Relaxed crystal structures

Ba4Ge2Te5Se3 (P1), relaxed in r2SCAN+rVV10:
{"group": "P1", "cell": {"a": 7.325, "b": 7.487, "c": 9.367, "alpha": 108.38, "beta": 90.02, "gamma": 89.92}, "sites": [["Ba", "1a", 0, 0, 0], ["Ba", "1a", -0.0004, 0.9819, 0.504], ["Ba", "1a", 0.5176, 0.5382, 0.3945], ["Ba", "1a", 0.5214, 0.5242, 0.8809], ["Ge", "1a", 0.0112, 0.5478, 0.645], ["Ge", "1a", 0.5101, 0.9772, 0.2456], ["Te", "1a", 0.0059, 0.371, 0.3608], ["Te", "1a", 0.007, 0.3648, 0.8368], ["Te", "1a", 0.2432, 0.7447, 0.1836], ["Te", "1a", 0.5054, 0.1442, 0.5329], ["Te", "1a", 0.5079, 0.1592, 0.0526], ["Se", "1a", 0.2615, 0.7552, 0.7], ["Se", "1a", 0.7586, 0.7565, 0.7], ["Se", "1a", 0.7617, 0.771, 0.1908]]}

NaBaTeF (P4/nmm), relaxed in r2SCAN+rVV10:
{"group": "P4/nmm", "origin": 2, "cell": {"a": 4.641, "c": 10.055}, "sites": [["Na", "2a", 0.75, 0.25, 0], ["Ba", "2c", 0.25, 0.25, 0.3692], ["Te", "2c", 0.25, 0.25, 0.8007], ["F", "2b", 0.75, 0.25, 0.5]]}

BaGeTeO6 (P-6c2), relaxed in r2SCAN+rVV10:
{"group": "P-6c2", "cell": {"a": 5.098, "c": 11.586}, "sites": [["Ba", "2b", 0, 0, 0.25], ["Ge", "2c", "1/3", "2/3", 0], ["Te", "2e", "2/3", "1/3", 0], ["O", "12l", 0.0041, 0.3885, 0.0936]]}

Ba2GeTe2Se2 (P21/m), relaxed in r2SCAN+rVV10:
{"group": "P2_1/m", "cell": {"a": 7.429, "b": 7.211, "c": 9.296, "beta": 108.36}, "sites": [["Ba", "2e", 0.219, 0.25, 0.0546], ["Ba", "2e", 0.2292, 0.25, 0.5568], ["Ge", "2e", 0.7856, 0.25, 0.1989], ["Te", "2e", 0.6062, 0.25, 0.3955], ["Te", "2e", 0.6144, 0.25, 0.9112], ["Se", "4f", 0.0039, 0.0041, 0.7458]]}

Ba2GeTe2Se2 (P21/m), relaxed in r2SCAN+rVV10:
{"group": "P2_1/m", "cell": {"a": 6.928, "b": 7.63, "c": 9.589, "beta": 110.08}, "sites": [["Ba", "2e", 0.2036, 0.25, 0.0401], ["Ba", "2e", 0.3385, 0.25, 0.6004], ["Ge", "2e", 0.7985, 0.25, 0.2199], ["Se", "2e", 0.5693, 0.25, 0.3517], ["Se", "2e", 0.6373, 0.25, 0.9573], ["Te", "4f", -0.0338, 0.0172, 0.7091]]}
